Relaxed structures from a DFT study of the gas-phase ligand exchange WCl6 + AlH3 → WHCl5 + AlH2Cl

They can include metastable forms and fragments. Learned potentials proposed many of the starting structures.

A free molecule (6 Cl and 1 W atoms, singlet), relaxed in ωB97X-D3(BJ):
7
pbc="F F F"
W 0 0.001 0
Cl 0.877 0.67 -1.99
Cl -1.997 0.932 -0.566
Cl 0.647 1.964 0.949
Cl -0.648 -1.964 -0.947
Cl -0.876 -0.67 1.989
Cl 1.996 -0.932 0.566

A free molecule (5 Cl, 1 H and 1 W atoms, singlet), relaxed in ωB97X-D3(BJ):
7
pbc="F F F"
W -0.055 0.056 -0.038
Cl 0.048 1.284 -1.959
Cl -1.309 -1.442 1.161
Cl 1.642 1.238 0.837
Cl -1.562 1.549 0.805
Cl 0.229 -1.696 -1.487
H 1.008 -0.989 0.68

The reactants' complex (1 Al, 6 Cl, 3 H and 1 W atoms, singlet), relaxed in ωB97X-D3(BJ):
11
pbc="F F F"
W 0.484 -0.248 1.449
Cl 2.182 -0.833 2.794
Cl 0.276 1.789 2.426
Cl -1.077 -1.044 2.894
Cl 1.829 0.644 -0.107
Cl -1.372 0.368 0.065
Cl 0.501 -2.22 0.374
Al -0.748 0.385 -2.337
H 0.05 1.765 -2.325
H 0.11 -0.96 -2.337
H -2.236 0.353 -2.895
